Relaxed point defects in CaMgSn (Pnma)

Each is one defect in a periodic cell, named by the atoms that it adds and removes. Nearby atoms may have rearranged, and its site needn't be the most stable one. Unless it was free, the lattice is the bulk crystal's, which may come from another functional.

One interstitial H atom (Ca8HMg8Sn8), relaxed in r2SCAN with the lattice free:
25
Lattice="7.8971 4.679 -0.0373 -7.8971 4.679 0.0374 -0.0422 -4.679 8.7843" pbc="T T T"
Mg 1.151 1.098 0.533
Mg 1.151 5.816 0.533
Sn -1.808 1.111 1.014
Sn -1.808 5.803 1.014
Ca -4.078 3.457 1.632
Ca 3.859 3.457 1.616
Ca -0.116 3.457 2.757
Ca -0.105 -1.222 2.864
Sn 2.176 1.153 3.292
Sn 2.176 5.761 3.292
Mg -2.8 1.133 3.83
Mg 5.097 1.102 3.792
H 0.634 -1.222 4.947
Mg -5.274 3.457 4.94
Mg 2.717 3.457 4.936
Sn -2.287 -1.222 5.432
Sn -2.1 3.457 5.396
Ca 0.172 0.896 5.899
Ca 0.172 6.018 5.899
Ca 4.069 1.089 7.116
Ca -3.829 1.146 7.153
Sn 1.819 3.457 7.728
Sn 1.851 -1.222 7.839
Mg -1.165 -1.222 8.24
Mg -1.115 3.457 8.188
